Monoclinic Cs2AuCuTe2 from first principles

This crystal was derived from Rb2AuCuTe2 (C2/m; itself a constructed crystal) by replacing Rb by Cs.

Method
The geometry is from HSE06 (VASP, 500 eV cutoff) under symmetry constraints. Single-point runs followed with SCAN (GPAW). Values from r2SCAN (VASP) and the machine-learned potential PET-OMat-S+D3(BJ) follow a separate relaxation.

Computing times, on virtual CPUs of a shared AMD EPYC server
Method | k-points | One run
HSE06 (VASP) | 3×3×3 | not given
r2SCAN (VASP) | 5×5×5 | not given
SCAN (GPAW) | 5×5×5 | 8.1 min on 4 CPUs
mBEEF (VASP) | 5×5×5 | not given
B3LYP (VASP) | 3×3×3 | not given
PET-OMat-S+D3(BJ) | n/a | under 1 s on 1 CPU
One run is the wall time to compute the 6-atom cell from scratch, at fixed geometry with those k-points, plus any analysis of its bands, orbitals and charges, which differs between methods. Semilocal runs correct the energies, forces and stresses of HSE06 (VASP) for a coarse k-mesh, and a single run's time leaves them out.

Spin-orbit coupling is left out of the properties listed below, though the crystal holds Te. The HSE06 k-mesh is coarse, which can put its gap about 0.05 eV off.

Structure
The crystal is monoclinic, C2/m (No. 12), with a = 16.732 Å, b = 5.784 Å, c = 5.582 Å, β = 90.3°. Its sites are Cu 2a (0, 0, 0); Cs 4i (0.3610, 0, 0.268); Te 4i (0.1267, 0, 0.229); Au 2c (0, 0, 1/2).

Properties
Band gap (eV): HSE06 gives 2.41, r2SCAN gives 1.71, SCAN gives 1.71
Formation energy (eV/atom): HSE06 gives −0.797, r2SCAN gives −0.788, PET-OMat-S+D3(BJ) gives −0.563
Volume per atom (Å³): HSE06 gives 45.02, r2SCAN gives 43.75, PET-OMat-S+D3(BJ) gives 41.58
Bulk modulus (GPa): PET-OMat-S+D3(BJ) gives 11
Harmonic-mean electron mass (m_e): r2SCAN gives 0.345
Shear modulus (GPa): PET-OMat-S+D3(BJ) gives 4
Debye temperature from elasticity (K): PET-OMat-S+D3(BJ) gives 85

In HSE06 the conduction edge is mainly Au p and Cu p. Local-orbital LDA in the program SIESTA disagrees on the volume per atom, giving 35.54 Å³.

Stability
At 0 K, PBEsol in the program GPAW finds no imaginary vibration at the zone centre.